Relaxed structures from a DFT study of a regular In-O bond near the interface of amorphous SiO2 on amorphous InGaZnO4 (model 2)

They can include metastable forms and reference structures, such as a clean host or a free molecule. Learned potentials proposed many of the starting structures, and made any amorphous part.

A reaction's end (Ga20H2In20O151Si35Zn20), relaxed in r2SCAN:
248
Lattice="11 0 0 0 11 0 0 0 26.7144" pbc="T T T"
O 4.912 3.256 0.012
O 3.358 9.094 0.039
O 7.039 1.401 0.154
In 8.41 5.812 0.17
Zn 9.134 1.164 0.251
O 7.404 3.883 0.53
Zn 10.712 3.587 0.733
O 6.669 6.837 0.786
O 9.732 10.449 0.87
Zn 5.866 0.193 0.954
O 6.578 9.392 1.011
Ga 2.555 10.623 1.084
Zn 2.596 7.623 1.193
O 9.611 7.694 1.214
O 1.387 9.267 1.717
O 4.245 0.009 1.835
O 9.55 2.368 1.822
Zn 2.313 2.652 1.777
O 3.903 6.369 1.783
O 1.61 0.917 2.192
O 0.972 4.181 2.154
O 9.058 5.296 2.174
In 8.428 9.224 2.208
Zn 10.652 6.54 2.397
Zn 10.588 0.703 2.457
In 7.905 3.42 2.617
In 5.691 6.688 2.659
O 1.427 6.932 2.915
O 3.523 3.413 2.997
In 2.781 5.328 3.239
O 6.584 2.01 3.376
O 7.469 7.649 3.471
Ga 4.574 10.274 3.498
O 8.958 10.813 3.471
Ga 1.607 8.676 3.575
O 6.72 5.072 3.681
O 3.497 8.799 3.744
O 6.376 10.194 3.804
In 0.05 3.625 3.918
Ga 8.454 5.971 3.894
Zn 4.796 2.433 4.022
Zn 1.918 0.866 4.288
O 0.152 1.65 4.312
Ga 7.358 0.676 4.425
O 3.86 0.657 4.505
O 9.108 4.051 4.457
O 4.411 6.283 4.47
O 10.042 6.719 4.455
O 0.894 10.044 4.607
Zn 10.066 0.08 5.149
O 1.541 4.69 5.134
Zn 6.887 8.688 5.138
Ga 5.707 5.156 5.366
Ga 3.678 7.755 5.484
O 8.617 1.329 5.646
O 4.56 3.651 5.633
O 1.759 7.806 5.557
O 5.02 9.032 5.979
O 6.645 6.747 6.144
O 8.331 9.575 6.096
Ga 2.763 3.641 6.169
In 0.23 6.369 6.157
O 6.163 0.981 6.262
O 2.358 1.822 6.306
In 9.001 3.238 6.448
O 7.021 4.24 6.445
In 4.288 0.1 6.525
Ga 1.08 9.484 6.458
O 10.977 10.97 6.936
O 3.951 6.704 7.058
O 9.54 5.316 7.152
Zn 7.832 0.388 7.296
Zn 6.118 2.7 7.283
Ga 7.724 5.806 7.349
O 2.68 9.898 7.264
Ga 0.875 1.486 7.421
O 10.872 3.023 7.42
Zn 5.553 7.764 7.499
O 10.857 8.327 7.46
Ga 9.041 8.849 7.593
O 2.796 4.129 7.93
O 8.029 2.269 8.149
O 1.053 6.106 8.21
Ga 2.957 5.969 8.389
O 8.191 7.417 8.38
O 4.402 0.634 8.602
Zn 10.982 4.512 8.671
O 8.356 10.138 8.791
Zn 3.32 2.508 8.885
O 5.392 3.075 9.027
O 1.645 1.441 9.1
O 7.181 5.254 9.094
O 5.405 8.748 9.068
Ga 0.649 7.825 9.241
In 3.526 9.723 9.177
O 2.561 7.759 9.565
Ga 8.593 2.706 9.825
O 4.157 5.765 9.834
Ga 8.707 6.181 9.835
Ga 5.642 4.656 9.94
O 0.488 9.584 10.04
Zn 9.821 10.584 10.022
O 9.951 1.515 10.193
O 9.488 4.389 10.162
O 10.318 7.078 10.257
In 7.027 8.953 10.305
In 5.265 1.348 10.437
Ga 0.685 2.003 10.538
O 3.672 2.636 10.865
O 1.042 3.819 10.857
O 7.346 2.163 11.112
Ga 3.69 7.096 11.145
O 3.483 10.598 11.066
O 7.872 7.129 11.197
O 6.087 10.631 11.32
O 8.724 9.745 11.526
Ga 2.74 3.923 11.678
In 1.559 10.125 11.742
O 5.897 4.748 11.774
Zn 10.582 4.681 11.924
O 5.295 7.874 11.884
O 0.912 1.111 12.118
O 2.977 5.697 12.254
In 9.655 7.957 12.257
O 2.697 8.278 12.291
In 7.632 0.407 12.439
Zn 6.928 3.399 12.682
In 6.683 6.423 12.786
In 4.389 9.657 12.765
O 10.769 6.307 12.868
Zn 1.458 7.051 13.176
O 0.304 9.077 13.305
O 6.199 1.844 13.495
O 2.618 3.426 13.453
O 10.357 3.45 13.607
O 8.09 4.73 13.551
O 8.16 7.589 13.842
O 2.448 10.507 13.809
O 8.963 0.678 13.883
In 0.984 2.104 13.914
O 5.584 10.491 14.203
In 3.475 5.102 14.275
O 5.292 6.238 14.438
Si 1.144 9.866 14.488
Si 9.198 4.088 14.579
Si 5.625 1.005 14.768
O 0.18 0.085 15.003
O 2.167 6.518 15.087
Si 9.542 10.954 15.167
O 4.19 1.59 15.263
Si 8.164 8.1 15.375
O 9.039 9.446 15.385
O 8.351 3.015 15.457
O 4.017 8.271 15.592
O 9.896 5.019 15.735
Si 5.298 7.285 15.714
O 1.666 2.488 15.765
O 6.593 8.21 15.794
O 1.429 8.928 15.767
O 6.626 1.134 16.05
Si 2.523 7.784 16.052
Si 3.193 2.462 16.168
O 3.872 4.051 16.19
O 9.21 0.755 16.52
Si 8.013 1.833 16.501
O 8.773 7.167 16.525
O 5.076 6.301 16.985
Si 9.459 5.824 17.073
Si 4.73 4.787 17.423
O 6.07 3.962 17.64
O 2.58 7.53 17.633
O 3.228 2.026 17.712
O 7.994 2.374 18.021
O 8.429 5 18.011
O 10.666 6.261 18.064
O 0.822 0.836 18.352
Si 7.45 3.812 18.481
Si 2.067 1.823 18.81
O 3.869 4.77 18.765
O 9.868 9.837 19.127
Si 2.629 7.943 19.197
O 1.437 3.218 19.324
Si 10.906 0.068 19.462
O 3.094 9.468 19.466
Si 10.891 6.627 19.637
O 1.163 7.61 19.774
O 2.909 1.099 19.996
O 3.696 7.052 19.997
O 7.224 3.82 20.066
Si 3.894 5.479 20.232
O 10.039 1.158 20.306
O 9.652 7.469 20.287
O 0.15 5.242 20.443
Si 9.255 9.03 20.45
O 0.986 10.451 20.513
Si 2.58 10.606 20.511
Si 1.27 4.091 20.681
O 7.668 9.172 20.817
O 5.311 5.353 20.96
O 2.684 4.801 21.052
Si 6.5 4.359 21.405
Si 9.504 0.539 21.713
O 9.842 9.915 21.717
O 7.883 0.635 21.763
O 0.882 3.093 21.88
O 3.118 10.5 22.013
O 5.643 10.122 22.134
Si 7.243 10.154 22.082
O 5.804 3.159 22.221
O 7.575 5.083 22.327
O 10.28 1.219 22.928
Si 4.396 10.701 22.971
Si 0.336 2.401 23.222
O 7.936 7.49 23.257
O 4.725 1.193 23.448
O 9.78 5.81 23.597
Si 8.156 5.92 23.578
O 7.804 9.923 23.607
Si 5.298 2.673 23.658
O 1.54 1.813 24.133
O 10.54 3.449 24.125
O 4.068 3.557 24.273
Si 8.498 8.616 24.282
H 0.49 9.601 24.296
O 4.029 9.927 24.322
O 1.222 5.486 24.405
Si 10.693 4.974 24.601
O 2.962 7.561 24.568
O 10.049 8.6 24.635
O 6.514 2.768 24.743
H 1.822 10.323 24.939
O 7.578 5.52 25.004
O 0.906 10.037 25.067
Si 3.897 8.671 25.302
Si 2.152 6.395 25.359
O 5.375 8.083 25.537
Si 1.507 1.749 25.761
Si 3.694 3.866 25.817
O 7.898 8.365 25.782
O 3.32 5.419 25.973
O 2.472 0.582 26.246
O 10.259 5.002 26.178
O 0.025 1.898 26.385
Si 6.485 2.885 26.369
O 2.326 3.104 26.362
O 1.268 7.1 26.521
Si 6.545 8.19 26.615
In 10.836 8.835 26.621

A reaction's end (Ga20H2In20O151Si35Zn20), relaxed in r2SCAN:
248
Lattice="11 0 0 0 11 0 0 0 26.7144" pbc="T T T"
In 8.398 5.779 0.113
O 3.511 9.049 0.14
In 10.991 9.015 0.065
Zn 9.016 1.142 0.247
O 6.985 1.443 0.155
Zn 10.72 3.498 0.627
O 7.232 3.95 0.556
O 6.707 6.914 0.754
O 6.801 9.489 0.939
Zn 5.899 0.182 1.013
O 9.744 10.524 0.995
Ga 2.539 10.502 1.102
Zn 2.66 7.551 1.232
O 9.726 7.786 1.288
Zn 2.348 2.532 1.736
O 3.955 6.236 1.694
O 4.223 0.032 1.801
O 9.528 2.393 1.797
O 1.438 9.158 1.816
O 1.013 4.055 2.025
O 9.073 5.315 2.111
O 1.619 0.829 2.155
In 8.495 9.215 2.28
Zn 10.698 6.545 2.368
Zn 10.561 0.713 2.451
In 7.887 3.425 2.598
In 5.716 6.653 2.602
O 1.481 6.82 2.942
O 3.532 3.316 2.963
In 2.834 5.232 3.189
O 6.593 1.983 3.36
O 7.467 7.631 3.467
Ga 4.556 10.251 3.472
O 8.934 10.809 3.545
Ga 1.624 8.576 3.642
O 6.745 5.058 3.652
O 3.529 8.743 3.714
In 0.054 3.6 3.808
O 6.356 10.18 3.772
Ga 8.483 5.972 3.852
Zn 4.81 2.386 4.025
O 0.158 1.627 4.25
Zn 1.911 0.816 4.269
Ga 7.352 0.658 4.44
O 9.138 4.059 4.414
O 4.43 6.248 4.421
O 10.061 6.729 4.433
O 3.851 0.618 4.495
O 0.91 10.002 4.619
O 1.535 4.633 5.081
Zn 6.876 8.673 5.125
Zn 10.078 0.089 5.157
Ga 5.721 5.134 5.338
Ga 3.711 7.707 5.461
O 1.785 7.768 5.548
O 4.558 3.635 5.598
O 8.623 1.34 5.654
O 5.021 9.006 5.972
Ga 2.757 3.61 6.136
In 0.24 6.327 6.128
O 6.641 6.726 6.129
O 8.301 9.566 6.104
O 6.167 0.96 6.236
O 2.354 1.792 6.286
In 9.025 3.241 6.423
O 7.032 4.218 6.414
In 4.293 0.07 6.516
Ga 1.081 9.473 6.465
O 10.976 10.964 6.933
O 3.971 6.664 7.035
O 9.543 5.303 7.127
Zn 7.85 0.383 7.294
Zn 6.14 2.681 7.271
Ga 7.726 5.789 7.328
O 2.681 9.879 7.265
Ga 0.882 1.477 7.418
O 10.882 3.015 7.42
O 10.86 8.313 7.445
Zn 5.56 7.741 7.497
Ga 9.041 8.834 7.582
O 2.796 4.107 7.897
O 8.034 2.266 8.137
O 1.058 6.09 8.186
Ga 2.961 5.945 8.365
O 8.194 7.396 8.359
O 4.412 0.617 8.588
Zn 10.992 4.5 8.675
O 8.363 10.121 8.789
Zn 3.329 2.497 8.865
O 5.393 3.061 9.005
O 1.656 1.426 9.092
O 7.179 5.24 9.073
O 5.408 8.733 9.058
Ga 0.651 7.812 9.228
In 3.53 9.712 9.174
O 2.563 7.745 9.549
Ga 8.591 2.698 9.815
O 4.15 5.747 9.816
Ga 8.703 6.171 9.82
Ga 5.641 4.643 9.922
O 0.489 9.57 10.036
Zn 9.823 10.574 10.021
O 9.952 1.507 10.173
O 9.484 4.382 10.153
O 10.32 7.062 10.24
In 7.026 8.949 10.301
In 5.265 1.341 10.428
Ga 0.684 1.995 10.52
O 3.675 2.636 10.846
O 1.036 3.814 10.835
O 7.344 2.157 11.103
Ga 3.688 7.085 11.129
O 3.485 10.594 11.059
O 7.874 7.125 11.182
O 6.089 10.625 11.313
O 8.724 9.741 11.526
Ga 2.736 3.919 11.658
In 1.56 10.118 11.738
O 5.897 4.743 11.753
Zn 10.576 4.681 11.913
O 5.294 7.866 11.866
O 0.904 1.104 12.101
O 2.973 5.691 12.238
In 9.655 7.95 12.248
O 2.699 8.271 12.28
In 7.63 0.403 12.439
Zn 6.92 3.394 12.673
In 6.683 6.418 12.773
In 4.391 9.647 12.758
O 10.774 6.305 12.857
Zn 1.459 7.054 13.179
O 0.3 9.069 13.303
O 2.6 3.421 13.431
O 6.185 1.837 13.483
O 8.076 4.743 13.532
O 10.338 3.472 13.609
O 8.164 7.586 13.834
O 2.44 10.499 13.796
O 8.986 0.73 13.853
In 0.951 2.11 13.887
O 5.6 10.478 14.192
In 3.464 5.091 14.262
O 5.283 6.225 14.413
Si 1.137 9.864 14.484
Si 9.171 4.105 14.577
Si 5.612 0.995 14.755
O 0.17 0.079 15.002
O 2.171 6.514 15.089
Si 9.528 10.992 15.149
O 4.157 1.548 15.226
O 8.974 9.501 15.343
O 8.293 3.035 15.43
Si 8.172 8.113 15.363
O 4.032 8.247 15.606
O 1.638 2.486 15.732
Si 5.303 7.245 15.709
O 9.848 5.019 15.758
O 6.606 8.156 15.806
O 1.44 8.927 15.759
O 6.597 1.153 16.049
Si 3.166 2.431 16.127
Si 2.529 7.781 16.058
O 3.88 4.003 16.152
O 9.19 0.798 16.5
Si 7.982 1.866 16.495
O 8.869 7.24 16.512
O 5.096 6.233 16.959
Si 9.393 5.836 17.088
Si 4.647 4.758 17.432
O 2.575 7.544 17.64
O 3.177 1.978 17.664
O 5.908 3.896 17.869
O 8.224 5.074 17.91
O 7.967 2.43 18.007
O 10.55 6.158 18.172
O 0.761 0.797 18.402
Si 7.391 3.838 18.526
O 3.629 4.848 18.656
Si 2.029 1.791 18.779
Si 2.579 7.929 19.214
O 1.396 3.195 19.266
O 9.899 9.781 19.262
O 2.992 9.466 19.489
Si 10.864 0.076 19.562
Si 10.857 6.55 19.725
O 1.123 7.539 19.76
O 2.919 1.103 19.948
O 3.648 7.049 20.027
O 7.36 3.864 20.137
Si 3.794 5.457 20.16
O 9.91 1.152 20.335
O 9.688 7.431 20.442
O 0.128 5.152 20.521
Si 2.57 10.641 20.529
Si 9.306 8.998 20.604
O 0.971 10.575 20.649
Si 1.26 3.995 20.67
O 5.255 5.235 20.738
O 7.709 9.062 20.949
O 2.659 4.734 21.041
Si 6.482 4.431 21.382
Si 9.379 0.609 21.778
O 0.987 2.864 21.797
O 9.818 10.001 21.835
O 7.757 0.551 21.878
O 3.198 10.57 21.992
Si 7.234 10.022 22.199
O 5.852 3.222 22.252
O 7.334 5.44 22.28
O 5.641 9.881 22.281
O 10.019 1.53 22.933
H 1.686 9.479 22.973
Si 4.418 10.61 23.032
O 1.367 8.579 23.088
Si 0.449 2.259 23.187
O 9.62 4.994 23.426
O 8.775 7.405 23.369
O 4.92 1.08 23.457
Si 8.25 5.869 23.539
Si 5.316 2.628 23.637
H 0.537 8.711 23.574
O 7.818 9.743 23.698
O 1.354 1.188 24.029
O 3.949 3.348 24.196
O 0.458 3.46 24.249
O 0.953 5.976 24.298
O 3.875 9.867 24.346
Si 8.823 8.667 24.382
Si 10.779 4.884 24.522
O 6.471 2.854 24.764
O 10.277 9.16 24.825
O 7.554 5.643 24.949
O 3.315 7.255 24.878
Si 2.073 6.354 25.4
Si 4.006 8.636 25.377
O 5.602 8.372 25.467
Si 1.192 1.247 25.662
Si 3.454 3.499 25.729
O 8.155 8.207 25.808
O 2.724 4.919 25.948
O 10.228 4.899 26.07
O 10.779 1.817 26.209
O 2.381 2.323 26.253
O 1.512 10.781 26.262
Si 6.369 2.909 26.387
O 1.306 7.158 26.58
Si 6.737 8.268 26.575
O 4.757 3.155 26.679

A reaction's end (Ga20H2In20O151Si35Zn20), relaxed in r2SCAN:
248
Lattice="11 0 0 0 11 0 0 0 26.7144" pbc="T T T"
O 4.727 2.968 0.034
In 8.318 5.777 0.046
O 1.363 6.808 0.144
O 6.934 1.381 0.221
O 3.334 9.154 0.201
Zn 8.885 1.289 0.273
H 10.645 10.769 0.54
O 7.197 3.921 0.557
Zn 10.635 3.526 0.657
O 6.697 6.934 0.734
O 9.854 7.81 1.013
O 6.906 9.5 0.959
O 9.774 10.709 0.985
Zn 5.824 0.073 1.053
Ga 2.391 10.522 1.202
Zn 2.755 7.666 1.374
O 4.135 0.056 1.845
O 9.453 2.439 1.839
Zn 2.265 2.565 1.794
O 3.994 6.287 1.757
Zn 10.979 6.354 1.767
O 1.346 9.122 1.882
O 0.934 4.118 2.006
O 9.127 5.41 2.045
O 1.514 0.874 2.239
In 8.659 9.137 2.173
In 5.781 6.712 2.614
Zn 10.451 0.865 2.652
In 7.871 3.522 2.655
O 3.451 3.356 3.008
O 1.399 6.763 3.023
In 2.887 5.312 3.271
O 6.57 2.062 3.388
O 7.55 7.702 3.415
Ga 4.481 10.27 3.512
O 8.914 10.766 3.487
O 6.818 5.148 3.655
Ga 1.494 8.534 3.696
O 3.443 8.764 3.744
Ga 8.643 6.086 3.805
O 6.29 10.227 3.787
In 0.133 3.692 3.881
Zn 4.766 2.41 4.027
Ga 7.307 0.689 4.411
Zn 1.849 0.832 4.354
O 0.126 1.719 4.369
O 9.201 4.168 4.408
O 4.482 6.314 4.444
O 3.802 0.654 4.528
O 9.992 6.944 4.65
O 0.831 10.017 4.663
O 1.583 4.688 5.137
Zn 6.917 8.721 5.09
Zn 9.976 10.958 5.218
Ga 5.771 5.182 5.332
Ga 3.703 7.761 5.479
O 8.607 1.353 5.597
O 4.578 3.689 5.59
O 1.775 7.802 5.59
O 5.037 9.045 5.967
O 6.667 6.773 6.136
O 8.355 9.613 6.091
O 6.16 0.997 6.248
Ga 2.791 3.64 6.173
In 0.224 6.373 6.191
O 2.367 1.827 6.328
In 9.046 3.253 6.397
O 7.061 4.246 6.4
In 4.296 0.099 6.537
Ga 1.073 9.497 6.507
O 3.964 6.711 7.047
O 10.962 10.985 6.976
O 9.55 5.296 7.197
Zn 7.836 0.42 7.293
Zn 6.147 2.727 7.266
Ga 7.748 5.818 7.327
O 2.686 9.903 7.278
Ga 0.874 1.5 7.432
O 10.884 3.037 7.424
Zn 5.573 7.771 7.487
O 10.865 8.342 7.5
Ga 9.045 8.858 7.594
O 2.829 4.134 7.929
O 8.049 2.287 8.118
O 1.064 6.103 8.22
Ga 2.97 5.976 8.38
O 8.197 7.427 8.374
O 4.413 0.632 8.608
Zn 10.975 4.516 8.69
O 8.349 10.15 8.783
Zn 3.329 2.505 8.882
O 5.408 3.077 9.008
O 1.653 1.442 9.106
O 7.178 5.264 9.067
O 5.41 8.751 9.056
In 3.535 9.724 9.188
Ga 0.652 7.822 9.263
O 2.565 7.763 9.571
Ga 8.591 2.705 9.808
O 4.165 5.773 9.825
Ga 8.701 6.176 9.827
Ga 5.646 4.66 9.923
Zn 9.819 10.58 10.017
O 0.48 9.576 10.066
O 9.946 1.512 10.177
O 9.473 4.385 10.175
O 10.32 7.058 10.262
In 7.026 8.949 10.302
In 5.28 1.356 10.433
Ga 0.677 1.998 10.534
O 3.69 2.65 10.857
O 1.031 3.815 10.852
O 7.348 2.157 11.099
Ga 3.689 7.091 11.144
O 3.478 10.6 11.073
O 7.871 7.125 11.192
O 6.088 10.628 11.313
O 8.724 9.737 11.522
Ga 2.731 3.918 11.668
O 5.905 4.746 11.757
In 1.558 10.121 11.758
Zn 10.569 4.681 11.927
O 5.296 7.871 11.873
O 0.895 1.105 12.113
O 2.974 5.691 12.243
In 9.652 7.949 12.259
O 2.7 8.271 12.298
In 7.636 0.4 12.433
Zn 6.92 3.392 12.672
In 6.68 6.419 12.783
In 4.393 9.65 12.758
O 10.768 6.302 12.876
Zn 1.453 7.056 13.186
O 0.301 9.062 13.321
O 2.594 3.423 13.441
O 6.195 1.829 13.481
O 10.33 3.457 13.613
O 8.068 4.732 13.553
O 8.161 7.577 13.847
O 2.439 10.498 13.814
O 8.974 0.684 13.869
In 0.949 2.106 13.9
O 5.595 10.47 14.195
In 3.463 5.095 14.264
O 5.276 6.234 14.424
Si 1.139 9.858 14.502
Si 9.167 4.085 14.587
Si 5.613 0.987 14.75
O 0.17 0.073 15.016
O 2.166 6.511 15.094
O 4.161 1.554 15.213
Si 9.53 10.957 15.164
O 8.301 3.007 15.439
Si 8.168 8.09 15.381
O 9.008 9.456 15.377
O 4.023 8.246 15.638
O 1.641 2.482 15.743
Si 5.299 7.25 15.723
O 9.851 4.992 15.769
O 6.6 8.165 15.813
O 1.437 8.923 15.78
O 6.592 1.133 16.048
Si 3.173 2.43 16.123
O 3.883 4.003 16.149
Si 2.519 7.77 16.072
O 9.183 0.761 16.512
Si 7.98 1.833 16.496
O 8.824 7.188 16.533
O 5.095 6.234 16.973
Si 9.402 5.803 17.102
Si 4.664 4.747 17.426
O 3.194 1.972 17.659
O 2.549 7.503 17.652
O 5.942 3.891 17.819
O 7.965 2.382 18.011
O 8.281 5.021 17.972
O 10.585 6.159 18.151
O 0.77 0.772 18.344
Si 7.398 3.791 18.527
O 3.664 4.801 18.667
Si 2.028 1.767 18.752
Si 2.587 7.891 19.223
O 9.881 9.758 19.176
O 1.387 3.163 19.256
Si 10.855 0.045 19.484
O 3.005 9.425 19.495
Si 10.862 6.524 19.714
O 1.143 7.498 19.81
O 2.895 1.067 19.929
O 3.66 7.008 20.028
O 7.307 3.769 20.133
Si 3.802 5.415 20.17
O 9.921 1.136 20.258
O 9.685 7.419 20.402
O 0.114 5.118 20.507
Si 9.276 8.985 20.518
Si 2.538 10.608 20.511
O 0.939 10.505 20.573
Si 1.247 3.957 20.661
O 5.249 5.199 20.785
O 7.673 9.054 20.811
O 2.643 4.704 21.034
Si 6.48 4.371 21.391
O 7.72 0.553 21.72
Si 9.343 0.597 21.684
O 0.98 2.828 21.796
O 9.771 9.987 21.755
O 5.562 9.912 22.031
Si 7.158 10.034 22.031
O 3.099 10.557 21.997
O 7.417 5.359 22.219
O 5.843 3.202 22.305
O 9.953 1.526 22.855
Si 4.399 10.559 22.945
Si 0.384 2.228 23.168
O 8.66 7.447 23.275
O 4.941 1.008 23.416
O 9.733 5.149 23.397
Si 8.279 5.882 23.478
O 7.67 9.768 23.555
Si 5.311 2.547 23.661
O 1.218 1.131 24.065
O 0.401 3.436 24.224
H 1.627 9.265 24.184
O 3.942 9.755 24.227
O 3.922 3.209 24.25
Si 8.668 8.715 24.286
O 1.083 5.907 24.439
Si 10.818 4.896 24.537
O 10.093 9.26 24.741
O 6.444 2.779 24.812
O 7.573 5.571 24.868
O 1.861 8.694 24.923
O 3.507 6.969 25.227
Si 3.679 8.63 25.386
Si 2.19 6.13 25.61
Si 1.035 1.245 25.688
O 7.965 8.206 25.669
O 5.36 8.522 25.68
Si 3.441 3.284 25.788
O 2.702 4.66 26.116
O 10.204 4.922 26.064
O 10.644 1.905 26.193
O 2.333 2.145 26.285
Si 6.337 2.834 26.433
In 0.253 8.686 26.35
O 1.178 10.816 26.433
Si 6.629 8.312 26.563

A reaction's end (Ga20H2In20O151Si35Zn20), relaxed in r2SCAN:
248
Lattice="11 0 0 0 11 0 0 0 26.7144" pbc="T T T"
O 6.999 1.448 0.148
In 8.415 5.789 0.112
In 10.996 9.021 0.066
Zn 9.027 1.147 0.241
O 3.522 9.045 0.155
Zn 10.73 3.501 0.629
O 7.249 3.956 0.551
O 6.723 6.92 0.747
O 6.806 9.495 0.917
Zn 5.906 0.189 1.004
O 9.749 10.529 0.989
Ga 2.545 10.509 1.108
Zn 2.671 7.562 1.256
O 9.732 7.789 1.286
Zn 2.357 2.534 1.737
O 3.966 6.234 1.688
O 4.231 0.041 1.798
O 9.537 2.396 1.794
O 1.438 9.165 1.818
O 1.024 4.059 2.024
O 9.088 5.318 2.107
O 1.624 0.835 2.159
In 8.494 9.22 2.271
Zn 10.711 6.552 2.364
Zn 10.566 0.716 2.452
In 7.896 3.428 2.595
In 5.727 6.654 2.593
O 1.493 6.825 2.946
O 3.547 3.32 2.956
In 2.844 5.234 3.188
O 6.601 1.985 3.355
O 7.475 7.634 3.459
Ga 4.564 10.255 3.468
O 8.94 10.812 3.539
O 6.754 5.061 3.644
Ga 1.627 8.581 3.647
O 3.533 8.748 3.706
In 0.062 3.604 3.806
Ga 8.494 5.976 3.846
O 6.365 10.181 3.761
Zn 4.818 2.386 4.022
O 0.161 1.631 4.25
Zn 1.917 0.822 4.275
Ga 7.359 0.66 4.435
O 9.145 4.063 4.409
O 4.438 6.252 4.414
O 10.07 6.734 4.428
O 3.859 0.62 4.492
O 0.914 10.008 4.621
O 1.544 4.636 5.076
Zn 6.884 8.674 5.118
Zn 10.082 0.088 5.155
Ga 5.728 5.137 5.331
Ga 3.718 7.709 5.455
O 1.792 7.773 5.546
O 8.63 1.343 5.649
O 4.564 3.638 5.591
O 5.028 9.008 5.964
Ga 2.763 3.612 6.132
In 0.245 6.33 6.126
O 6.648 6.728 6.12
O 8.309 9.569 6.097
O 6.174 0.961 6.229
O 2.357 1.795 6.278
In 9.032 3.244 6.419
O 7.037 4.22 6.406
In 4.302 0.069 6.513
Ga 1.086 9.477 6.467
O 10.98 10.967 6.933
O 3.977 6.665 7.029
O 9.548 5.305 7.121
Zn 7.856 0.387 7.291
Zn 6.146 2.683 7.265
Ga 7.732 5.791 7.32
O 2.688 9.881 7.261
Ga 0.886 1.481 7.413
O 10.888 3.02 7.416
O 10.865 8.315 7.441
Zn 5.567 7.742 7.491
Ga 9.045 8.836 7.578
O 2.801 4.11 7.892
O 8.037 2.269 8.131
O 1.063 6.092 8.181
Ga 2.966 5.948 8.359
O 8.198 7.399 8.351
O 4.419 0.617 8.584
Zn 0.002 4.499 8.678
O 8.366 10.123 8.783
Zn 3.335 2.499 8.86
O 5.395 3.062 8.997
O 1.663 1.427 9.085
O 7.181 5.243 9.063
O 5.412 8.735 9.051
Ga 0.655 7.813 9.225
In 3.536 9.712 9.172
O 2.566 7.747 9.545
Ga 8.592 2.698 9.811
O 4.152 5.748 9.811
Ga 8.704 6.172 9.812
Ga 5.643 4.644 9.912
O 0.489 9.57 10.034
Zn 9.824 10.575 10.019
O 9.484 4.383 10.147
O 9.956 1.508 10.162
O 10.323 7.061 10.233
In 7.028 8.95 10.297
In 5.268 1.34 10.426
Ga 0.688 1.995 10.512
O 3.678 2.637 10.841
O 1.038 3.816 10.822
O 7.345 2.153 11.097
Ga 3.688 7.083 11.127
O 3.488 10.593 11.056
O 7.875 7.125 11.174
O 6.09 10.624 11.31
O 8.726 9.741 11.522
Ga 2.737 3.92 11.652
O 5.897 4.741 11.741
In 1.562 10.117 11.735
Zn 10.577 4.68 11.906
O 5.294 7.865 11.862
O 0.903 1.103 12.092
O 2.975 5.69 12.234
In 9.658 7.949 12.241
O 2.7 8.27 12.277
In 7.629 0.401 12.439
Zn 6.914 3.391 12.664
O 10.778 6.304 12.85
In 6.685 6.414 12.763
In 4.391 9.644 12.758
Zn 1.46 7.056 13.181
O 0.302 9.066 13.302
O 2.593 3.421 13.423
O 6.178 1.836 13.477
O 8.076 4.741 13.512
O 10.336 3.47 13.597
O 8.995 0.736 13.84
O 8.167 7.584 13.823
O 2.438 10.503 13.79
In 0.948 2.107 13.879
O 5.597 10.479 14.19
In 3.46 5.087 14.259
O 5.29 6.207 14.404
Si 1.139 9.864 14.482
Si 9.165 4.1 14.561
Si 5.605 0.997 14.752
O 0.169 0.077 15
O 2.174 6.516 15.09
Si 9.526 10.997 15.141
O 4.152 1.552 15.224
O 8.962 9.511 15.328
O 8.28 3.03 15.407
Si 8.177 8.113 15.352
O 4.045 8.241 15.571
O 1.628 2.48 15.725
O 9.833 5.011 15.746
Si 5.309 7.232 15.696
O 6.613 8.139 15.8
O 1.451 8.93 15.755
O 6.591 1.153 16.044
Si 3.155 2.427 16.127
Si 2.545 7.788 16.05
O 3.859 4.003 16.154
O 9.185 0.805 16.49
Si 7.976 1.87 16.484
O 8.894 7.251 16.496
O 5.094 6.224 16.948
Si 9.369 5.829 17.072
Si 4.628 4.758 17.432
O 2.626 7.57 17.631
O 3.165 1.974 17.663
O 5.874 3.876 17.876
O 8.163 5.09 17.863
O 7.962 2.445 17.992
O 10.512 6.106 18.176
O 0.745 0.806 18.41
Si 7.367 3.845 18.509
O 3.615 4.87 18.659
Si 2.023 1.789 18.786
Si 2.57 7.941 19.21
O 1.397 3.203 19.265
O 9.899 9.788 19.279
O 2.958 9.477 19.509
Si 10.855 0.092 19.578
Si 10.838 6.542 19.712
O 1.099 7.527 19.675
O 2.91 1.103 19.952
O 3.623 7.061 20.047
O 7.356 3.885 20.121
Si 3.787 5.471 20.166
O 9.885 1.163 20.341
O 9.676 7.429 20.432
O 0.132 5.162 20.535
Si 9.311 8.999 20.618
Si 2.553 10.648 20.562
Si 1.26 3.998 20.669
O 5.25 5.248 20.743
O 0.954 10.618 20.68
O 7.713 9.064 20.972
O 2.657 4.738 21.05
Si 6.482 4.441 21.374
Si 9.37 0.619 21.789
O 0.986 2.865 21.793
O 9.816 10.011 21.849
O 7.75 0.556 21.899
O 3.222 10.601 21.999
O 5.861 3.227 22.244
Si 7.242 10.022 22.226
O 7.343 5.441 22.276
O 5.653 9.863 22.333
O 1.192 8.306 22.49
O 10.02 1.541 22.942
H 1.109 7.461 22.945
H 0.675 8.907 23.041
Si 4.419 10.614 23.048
Si 0.456 2.261 23.185
O 9.64 5.011 23.416
O 8.788 7.412 23.359
O 4.946 1.08 23.476
Si 8.262 5.878 23.53
Si 5.334 2.63 23.633
O 7.855 9.755 23.717
O 1.362 1.197 24.031
O 3.966 3.352 24.193
O 0.479 3.473 24.241
O 0.969 5.991 24.307
Si 8.865 8.669 24.379
O 3.869 9.887 24.372
Si 10.787 4.886 24.52
O 6.491 2.869 24.758
O 10.334 9.131 24.812
O 7.577 5.647 24.945
O 3.254 7.304 24.855
Si 2.083 6.346 25.44
Si 4.007 8.648 25.385
O 5.596 8.343 25.461
Si 1.204 1.25 25.66
Si 3.475 3.492 25.727
O 8.174 8.212 25.799
O 2.754 4.92 25.949
O 10.246 4.905 26.066
O 10.791 1.824 26.206
O 2.394 2.327 26.252
O 1.524 10.786 26.265
Si 6.388 2.914 26.38
O 1.308 7.13 26.619
Si 6.75 8.268 26.557
O 4.776 3.152 26.676
